Relaxed structures: InAs/Al0.9375Ga0.0625Sb on AlSb(001)

Each layer is strained to the substrate's lattice, and an alloy is one quasirandom cell.

A superlattice of the two layers (Al23As24GaIn24Sb24), relaxed in r2SCAN:
96
Lattice="8.7186 0 0 0 8.7186 0 0 0 36.4588" pbc="T T T"
In 0 0 0.739
In 4.359 0 0.739
In 0 4.359 0.739
In 4.359 4.359 0.739
As 2.18 0 2.244
As 6.539 0 2.244
As 2.18 4.359 2.244
As 6.539 4.359 2.244
In 2.18 2.18 3.748
In 6.539 2.18 3.748
In 2.18 6.539 3.748
In 6.539 6.539 3.748
As 0 2.18 5.247
As 4.359 2.18 5.247
As 0 6.539 5.247
As 4.359 6.539 5.247
In 0 0 6.748
In 4.359 0 6.748
In 0 4.359 6.748
In 4.359 4.359 6.748
As 2.18 0 8.249
As 6.539 0 8.249
As 2.18 4.359 8.249
As 6.539 4.359 8.249
In 2.18 2.18 9.749
In 6.539 2.18 9.749
In 2.18 6.539 9.749
In 6.539 6.539 9.749
As 0 6.539 11.25
As 4.359 6.539 11.25
As 0 2.18 11.25
As 4.359 2.18 11.25
In 0 0 12.751
In 4.359 0 12.751
In 0 4.359 12.751
In 4.359 4.359 12.751
As 2.18 0 14.252
As 6.539 0 14.252
As 2.18 4.359 14.252
As 6.539 4.359 14.252
In 2.18 2.18 15.753
In 6.539 2.18 15.753
In 2.18 6.539 15.753
In 6.539 6.539 15.753
As 0 2.18 17.275
As 4.359 2.18 17.275
As 0 6.539 17.275
As 4.359 6.539 17.275
Al 0 0 18.556
Al 4.359 0 18.556
Al 0 4.36 18.556
Al 4.359 4.36 18.556
Sb 2.18 0.001 20.088
Sb 6.539 0 20.087
Sb 2.18 4.358 20.088
Sb 6.539 4.359 20.087
Al 2.18 2.18 21.626
Al 6.539 2.18 21.624
Al 2.18 6.539 21.622
Al 6.539 6.539 21.623
Sb 4.362 2.18 23.168
Sb 8.716 2.18 23.168
Sb 0 6.539 23.163
Sb 4.359 6.539 23.163
Al 4.361 4.362 24.706
Al 8.717 4.362 24.706
Al 4.361 8.716 24.706
Al 8.717 8.716 24.706
Sb 2.18 0 26.242
Sb 2.18 4.359 26.242
Sb 6.539 4.366 26.249
Sb 6.539 8.712 26.249
Al 2.18 2.18 27.782
Al 6.539 2.18 27.784
Al 2.18 6.539 27.779
Ga 6.539 6.539 27.781
Sb 0 2.18 29.321
Sb 4.359 2.18 29.321
Sb 4.366 6.539 29.314
Sb 8.712 6.539 29.314
Al 4.362 4.361 30.857
Al 8.716 4.361 30.857
Al 4.362 8.717 30.857
Al 8.716 8.717 30.857
Sb 6.539 0 32.4
Sb 2.18 4.362 32.394
Sb 6.539 4.36 32.4
Sb 2.18 8.716 32.394
Al 2.18 2.18 33.935
Al 6.539 2.18 33.94
Al 2.18 6.539 33.939
Al 6.539 6.539 33.941
Sb 0.001 2.18 35.457
Sb 4.358 2.18 35.457
Sb 0 6.539 35.459
Sb 4.359 6.539 35.459
